Relaxed structures from a DFT study of Ti(CH3)2Cp adsorbed on Al-terminated Al3Ti(110)

They can include metastable forms and reference structures, such as a clean host or a free molecule. Learned potentials proposed many of the starting structures, and made any amorphous part.

A slab (Al66C7H11Ti19, net moment 0.6 μB), relaxed in rev-vdW-DF2 with the first 48 atoms held:
103
Lattice="10.842 0 0 -2.7105 12.9145 0 0 0 25" pbc="T T F"
Al 1.355 2.152 6
Al 4.066 2.152 6
Al 6.776 2.152 6
Al 9.487 2.152 6
Al -1.355 6.457 6
Al 1.355 6.457 6
Al 4.066 6.457 6
Al 6.776 6.457 6
Al -1.355 10.762 6
Al 1.355 10.762 6
Al 4.066 10.762 6
Al 6.776 10.762 6
Al 0 0 7.355
Ti 2.711 0 7.355
Al 5.421 0 7.355
Ti 8.132 0 7.355
Ti 0 4.305 7.355
Al 2.71 4.305 7.355
Ti 5.421 4.305 7.355
Al 8.132 4.305 7.355
Al 0 8.61 7.355
Ti 2.711 8.61 7.355
Al 5.421 8.61 7.355
Ti 8.131 8.61 7.355
Al 1.355 2.152 8.71
Al 4.066 2.152 8.71
Al 6.776 2.152 8.71
Al 9.487 2.152 8.71
Al -1.355 6.457 8.71
Al 1.355 6.457 8.71
Al 4.066 6.457 8.71
Al 6.776 6.457 8.71
Al -1.355 10.762 8.71
Al 1.355 10.762 8.71
Al 4.066 10.762 8.71
Al 6.776 10.762 8.71
Ti 0 0 10.066
Al 2.711 0 10.066
Ti 5.421 0 10.066
Al 8.132 0 10.066
Al 0 4.305 10.066
Ti 2.71 4.305 10.066
Al 5.421 4.305 10.066
Ti 8.132 4.305 10.066
Ti 0 8.61 10.066
Al 2.711 8.61 10.066
Ti 5.421 8.61 10.066
Al 8.131 8.61 10.066
Al 4.065 2.147 11.412
Al 6.776 2.144 11.407
Al 1.36 2.159 11.411
Al 9.487 2.157 11.41
Al -1.354 6.452 11.402
Al 1.361 6.458 11.426
Al 4.065 6.457 11.377
Al 6.782 6.453 11.386
Al -1.352 10.763 11.353
Al 1.357 10.754 11.433
Al 4.07 10.765 11.426
Al 6.788 10.77 11.382
Ti 0.005 4.325 12.804
Ti 5.427 4.31 12.782
Al -0.017 8.627 12.849
Ti 2.738 8.609 12.788
Ti 8.133 8.61 12.764
Ti 0.003 12.889 12.783
Ti 5.436 12.9 12.766
Al 0.009 0.043 12.936
Al 2.712 4.344 13.004
Al 8.14 4.29 12.961
Al 5.449 8.647 12.989
Al 2.709 12.824 13.001
Al 6.802 6.444 14.015
Al 4.077 6.494 14.013
Al -1.384 10.78 13.962
Al 6.817 10.793 14.013
Al 1.374 2.148 14.068
Al 4.073 2.139 14.06
Al 6.78 2.127 14.053
Al 9.49 2.148 14.069
Al -1.359 6.471 14.056
Al 1.332 6.555 14.09
Al 1.328 10.593 14.238
Al 4.124 10.774 14.217
Ti 3.007 8.698 15.689
H 4.294 5.717 16.086
H 3.671 12.057 16.11
H -0.068 9.663 16.159
C 0.959 10.064 16.211
C 3.93 10.994 16.285
C 3.932 6.656 16.52
H 5.809 7.892 16.686
H 0.934 11.031 16.742
H 4.939 10.968 16.721
H 1.448 9.38 16.943
C 4.774 7.722 16.98
H 1.821 6.099 17.073
H 3.212 10.686 17.057
C 2.655 6.79 17.162
C 4.029 8.474 17.912
C 2.734 7.905 18.025
H 4.382 9.351 18.445
H 1.938 8.264 18.674

A slab (Al66C7H11Ti19, net moment 0.7 μB), relaxed in rev-vdW-DF2 with the first 48 atoms held:
103
Lattice="10.842 0 0 -2.7105 12.9145 0 0 0 25" pbc="T T F"
Al 1.355 2.152 6
Al 4.066 2.152 6
Al 6.776 2.152 6
Al 9.487 2.152 6
Al -1.355 6.457 6
Al 1.355 6.457 6
Al 4.066 6.457 6
Al 6.776 6.457 6
Al -1.355 10.762 6
Al 1.355 10.762 6
Al 4.066 10.762 6
Al 6.776 10.762 6
Al 0 0 7.355
Ti 2.711 0 7.355
Al 5.421 0 7.355
Ti 8.132 0 7.355
Ti 0 4.305 7.355
Al 2.71 4.305 7.355
Ti 5.421 4.305 7.355
Al 8.132 4.305 7.355
Al 0 8.61 7.355
Ti 2.711 8.61 7.355
Al 5.421 8.61 7.355
Ti 8.131 8.61 7.355
Al 1.355 2.152 8.71
Al 4.066 2.152 8.71
Al 6.776 2.152 8.71
Al 9.487 2.152 8.71
Al -1.355 6.457 8.71
Al 1.355 6.457 8.71
Al 4.066 6.457 8.71
Al 6.776 6.457 8.71
Al -1.355 10.762 8.71
Al 1.355 10.762 8.71
Al 4.066 10.762 8.71
Al 6.776 10.762 8.71
Ti 0 0 10.066
Al 2.711 0 10.066
Ti 5.421 0 10.066
Al 8.132 0 10.066
Al 0 4.305 10.066
Ti 2.71 4.305 10.066
Al 5.421 4.305 10.066
Ti 8.132 4.305 10.066
Ti 0 8.61 10.066
Al 2.711 8.61 10.066
Ti 5.421 8.61 10.066
Al 8.131 8.61 10.066
Al 6.768 2.14 11.388
Al 4.062 2.151 11.358
Al 9.483 2.155 11.407
Al 4.06 6.458 11.358
Al 6.768 6.469 11.384
Al 9.483 6.456 11.402
Al -1.35 10.765 11.413
Al 1.357 10.755 11.414
Al 4.07 10.758 11.412
Al 6.784 10.772 11.41
Al 1.347 2.16 11.456
Al 1.346 6.451 11.459
Ti 2.716 0.027 12.792
Ti 8.136 0.009 12.787
Ti -0.05 4.305 12.781
Ti 5.417 4.306 12.768
Ti 2.716 8.576 12.798
Ti 8.136 8.607 12.784
Al 2.702 4.306 12.876
Al 8.095 4.303 12.883
Al 5.43 8.646 12.941
Al 2.716 12.878 12.946
Al 0.015 0.058 13.02
Al 0.014 8.56 13.026
Al 4.105 2.135 13.972
Al 6.773 2.136 14.021
Al 9.468 6.434 14.048
Al 4.108 6.475 13.97
Al 6.775 6.475 14.013
Al 9.462 2.178 14.059
Al -1.346 10.777 14.063
Al 1.354 10.751 14.071
Al 4.065 10.756 14.073
Al 6.787 10.769 14.064
Al 1.351 2.274 14.279
Al 1.353 6.333 14.286
Ti -0.106 4.309 15.727
H 7.663 4.302 15.722
C 1.704 2.645 16.285
H 2.748 2.995 16.349
H 2.799 5.541 16.276
C 1.754 5.893 16.279
C 8.48 4.329 16.442
H 1.664 1.604 16.651
H 1.733 6.916 16.693
H 8.766 6.532 16.782
H 8.799 2.159 16.915
C 9.066 5.507 16.99
H 1.174 3.202 17.085
C 9.079 3.199 17.065
H 1.271 5.293 17.078
C 10.019 3.685 18.012
C -0.832 5.098 17.965
H -0.224 5.76 18.577
H -0.213 3.074 18.674

A slab (Al66C7H11Ti19, net moment 0.7 μB), relaxed in rev-vdW-DF2 with the first 48 atoms held:
103
Lattice="10.842 0 0 -2.7105 12.9145 0 0 0 25" pbc="T T F"
Al 1.355 2.152 6
Al 4.066 2.152 6
Al 6.776 2.152 6
Al 9.487 2.152 6
Al -1.355 6.457 6
Al 1.355 6.457 6
Al 4.066 6.457 6
Al 6.776 6.457 6
Al -1.355 10.762 6
Al 1.355 10.762 6
Al 4.066 10.762 6
Al 6.776 10.762 6
Al 0 0 7.355
Ti 2.711 0 7.355
Al 5.421 0 7.355
Ti 8.132 0 7.355
Ti 0 4.305 7.355
Al 2.71 4.305 7.355
Ti 5.421 4.305 7.355
Al 8.132 4.305 7.355
Al 0 8.61 7.355
Ti 2.711 8.61 7.355
Al 5.421 8.61 7.355
Ti 8.131 8.61 7.355
Al 1.355 2.152 8.71
Al 4.066 2.152 8.71
Al 6.776 2.152 8.71
Al 9.487 2.152 8.71
Al -1.355 6.457 8.71
Al 1.355 6.457 8.71
Al 4.066 6.457 8.71
Al 6.776 6.457 8.71
Al -1.355 10.762 8.71
Al 1.355 10.762 8.71
Al 4.066 10.762 8.71
Al 6.776 10.762 8.71
Ti 0 0 10.066
Al 2.711 0 10.066
Ti 5.421 0 10.066
Al 8.132 0 10.066
Al 0 4.305 10.066
Ti 2.71 4.305 10.066
Al 5.421 4.305 10.066
Ti 8.132 4.305 10.066
Ti 0 8.61 10.066
Al 2.711 8.61 10.066
Ti 5.421 8.61 10.066
Al 8.131 8.61 10.066
Al 1.357 2.145 11.414
Al 4.07 2.148 11.412
Al 6.784 2.162 11.41
Al 9.492 2.155 11.413
Al 4.057 6.445 11.388
Al 1.351 6.456 11.358
Al 6.772 6.46 11.407
Al 1.35 10.763 11.358
Al 4.057 10.774 11.384
Al 6.772 10.761 11.402
Al 9.478 6.465 11.456
Al -1.365 10.755 11.459
Ti 0.005 4.332 12.792
Ti 5.425 4.314 12.787
Ti 2.706 8.611 12.767
Ti 8.082 8.609 12.781
Ti 0.006 12.881 12.798
Ti 5.426 12.912 12.785
Al 5.43 0.036 12.941
Al 2.716 4.268 12.947
Al -0.008 8.61 12.876
Al 5.385 8.609 12.883
Al 8.146 4.363 13.02
Al -2.696 12.864 13.026
Al 1.395 6.439 13.972
Al 4.062 6.442 14.021
Al 6.758 10.739 14.049
Al 1.398 10.78 13.97
Al 4.065 10.781 14.013
Al 1.354 2.141 14.071
Al 4.065 2.146 14.073
Al 6.787 2.16 14.064
Al 9.497 2.167 14.063
Al 6.751 6.482 14.058
Al -1.359 6.578 14.279
Al -1.358 10.637 14.287
H 4.953 8.637 15.721
Ti 8.026 8.611 15.727
C -1.006 6.947 16.285
H 0.04 7.291 16.347
H 0.088 9.839 16.278
C -0.956 10.196 16.278
C 5.77 8.645 16.441
H -1.052 5.907 16.654
H -0.973 11.22 16.691
H 6.086 10.838 16.813
H 6.059 6.463 16.885
C 6.355 7.497 17.048
C 6.371 9.806 17.007
H -1.531 7.51 17.085
H -1.444 9.601 17.078
C 7.3 7.956 18.003
C 7.31 9.37 17.977
H 7.925 10.014 18.601
H 7.902 7.327 18.655

A slab (Al66C7H11Ti19, net moment 0.7 μB), relaxed in rev-vdW-DF2 with the first 48 atoms held:
103
Lattice="10.842 0 0 -2.7105 12.9145 0 0 0 25" pbc="T T F"
Al 1.355 2.152 6
Al 4.066 2.152 6
Al 6.776 2.152 6
Al 9.487 2.152 6
Al -1.355 6.457 6
Al 1.355 6.457 6
Al 4.066 6.457 6
Al 6.776 6.457 6
Al -1.355 10.762 6
Al 1.355 10.762 6
Al 4.066 10.762 6
Al 6.776 10.762 6
Al 0 0 7.355
Ti 2.711 0 7.355
Al 5.421 0 7.355
Ti 8.132 0 7.355
Ti 0 4.305 7.355
Al 2.71 4.305 7.355
Ti 5.421 4.305 7.355
Al 8.132 4.305 7.355
Al 0 8.61 7.355
Ti 2.711 8.61 7.355
Al 5.421 8.61 7.355
Ti 8.131 8.61 7.355
Al 1.355 2.152 8.71
Al 4.066 2.152 8.71
Al 6.776 2.152 8.71
Al 9.487 2.152 8.71
Al -1.355 6.457 8.71
Al 1.355 6.457 8.71
Al 4.066 6.457 8.71
Al 6.776 6.457 8.71
Al -1.355 10.762 8.71
Al 1.355 10.762 8.71
Al 4.066 10.762 8.71
Al 6.776 10.762 8.71
Ti 0 0 10.066
Al 2.711 0 10.066
Ti 5.421 0 10.066
Al 8.132 0 10.066
Al 0 4.305 10.066
Ti 2.71 4.305 10.066
Al 5.421 4.305 10.066
Ti 8.132 4.305 10.066
Ti 0 8.61 10.066
Al 2.711 8.61 10.066
Ti 5.421 8.61 10.066
Al 8.131 8.61 10.066
Al 4.065 2.15 11.408
Al 6.774 2.142 11.412
Al 1.358 2.162 11.409
Al 9.483 2.154 11.412
Al 6.775 6.45 11.4
Al 1.356 6.458 11.378
Al 4.061 6.458 11.422
Al 9.48 6.452 11.389
Al -1.367 10.77 11.379
Al 1.35 10.764 11.425
Al 4.063 10.753 11.434
Al 6.772 10.762 11.355
Ti -0.006 4.323 12.783
Ti 5.415 4.311 12.803
Ti 2.684 8.608 12.788
Ti 8.131 8.61 12.764
Ti -0.014 12.903 12.765
Ti 5.419 12.885 12.786
Al -0.006 0.043 12.94
Al 5.438 8.63 12.85
Al 2.71 4.343 13.005
Al 8.12 4.29 12.959
Al -0.028 8.643 12.985
Al 2.712 12.82 13.003
Al 9.46 6.448 14.019
Al 1.345 6.496 14.014
Al -1.395 10.792 14.008
Al 6.808 10.778 13.965
Al 4.055 2.124 14.053
Al 6.768 2.127 14.064
Al 1.354 2.159 14.062
Al 9.477 2.15 14.069
Al 6.778 6.466 14.055
Al 4.091 6.551 14.084
Al 4.093 10.594 14.241
Al 1.299 10.767 14.215
Ti 2.422 8.69 15.692
H 1.13 5.711 16.085
H 1.696 12.038 16.12
H 5.489 9.685 16.173
C 4.458 10.077 16.217
C 1.467 10.968 16.287
C 1.506 6.643 16.521
H -0.361 7.889 16.726
H 0.459 10.911 16.723
H 4.473 11.049 16.74
H 3.62 6.067 17.039
C 0.677 7.711 17.002
H 3.971 9.396 16.953
C 2.792 6.764 17.146
H 2.195 10.675 17.057
C 1.442 8.45 17.929
C 2.733 7.871 18.019
H 1.102 9.325 18.476
H 3.541 8.22 18.659

A slab (Al66C7H11Ti19, net moment 0.3 μB), relaxed in rev-vdW-DF2 with the first 48 atoms held:
103
Lattice="10.842 0 0 -2.7105 12.9145 0 0 0 25" pbc="T T F"
Al 1.355 2.152 6
Al 4.066 2.152 6
Al 6.776 2.152 6
Al 9.487 2.152 6
Al -1.355 6.457 6
Al 1.355 6.457 6
Al 4.066 6.457 6
Al 6.776 6.457 6
Al -1.355 10.762 6
Al 1.355 10.762 6
Al 4.066 10.762 6
Al 6.776 10.762 6
Al 0 0 7.355
Ti 2.711 0 7.355
Al 5.421 0 7.355
Ti 8.132 0 7.355
Ti 0 4.305 7.355
Al 2.71 4.305 7.355
Ti 5.421 4.305 7.355
Al 8.132 4.305 7.355
Al 0 8.61 7.355
Ti 2.711 8.61 7.355
Al 5.421 8.61 7.355
Ti 8.131 8.61 7.355
Al 1.355 2.152 8.71
Al 4.066 2.152 8.71
Al 6.776 2.152 8.71
Al 9.487 2.152 8.71
Al -1.355 6.457 8.71
Al 1.355 6.457 8.71
Al 4.066 6.457 8.71
Al 6.776 6.457 8.71
Al -1.355 10.762 8.71
Al 1.355 10.762 8.71
Al 4.066 10.762 8.71
Al 6.776 10.762 8.71
Ti 0 0 10.066
Al 2.711 0 10.066
Ti 5.421 0 10.066
Al 8.132 0 10.066
Al 0 4.305 10.066
Ti 2.71 4.305 10.066
Al 5.421 4.305 10.066
Ti 8.132 4.305 10.066
Ti 0 8.61 10.066
Al 2.711 8.61 10.066
Ti 5.421 8.61 10.066
Al 8.131 8.61 10.066
Al 4.072 2.147 11.36
Al 6.769 2.148 11.356
Al 1.365 2.167 11.421
Al 9.475 2.165 11.423
Al -1.354 6.456 11.412
Al 1.351 6.455 11.415
Al 4.065 6.455 11.415
Al 6.779 6.455 11.413
Al -1.347 10.765 11.395
Al 1.357 10.757 11.4
Al 4.062 10.758 11.403
Al 6.769 10.765 11.4
Ti 2.717 0 12.772
Ti 8.121 0.002 12.767
Ti -0.001 4.298 12.762
Ti 5.421 4.293 12.769
Ti 2.709 8.605 12.791
Ti 8.129 8.615 12.776
Al -0.002 0.044 12.851
Al 2.709 12.877 12.934
Al 2.699 4.289 12.975
Al 8.142 4.287 12.983
Al -0.006 8.596 12.991
Al 5.424 8.601 12.99
Al 4.091 2.135 13.965
Al 6.747 2.138 13.959
Al -1.369 10.821 14.028
Al 1.354 10.758 14.045
Al 4.064 10.758 14.048
Al 6.781 10.82 14.034
Al 1.353 6.429 14.069
Al 9.487 6.44 14.065
Al 4.066 6.452 14.071
Al 6.773 6.462 14.067
Al 1.345 2.103 14.17
Al 9.499 2.089 14.181
Ti 0.043 0.112 15.678
H 8.823 2.796 16.05
H 1.965 2.945 15.983
C 9.203 1.773 16.289
C 1.561 1.948 16.287
H -1.41 10.08 16.356
H 8.304 1.186 16.521
H 6.748 10.244 16.561
H 2.434 1.407 16.675
C -1.963 10.928 16.762
C 7.457 11.003 16.889
H 0.892 2.223 17.111
H 9.772 1.96 17.209
C -1.405 12.018 17.472
H -0.343 12.238 17.554
C 7.155 12.135 17.681
H 6.158 12.463 17.962
C -2.469 12.759 18.048
H 0.344 0.734 18.663
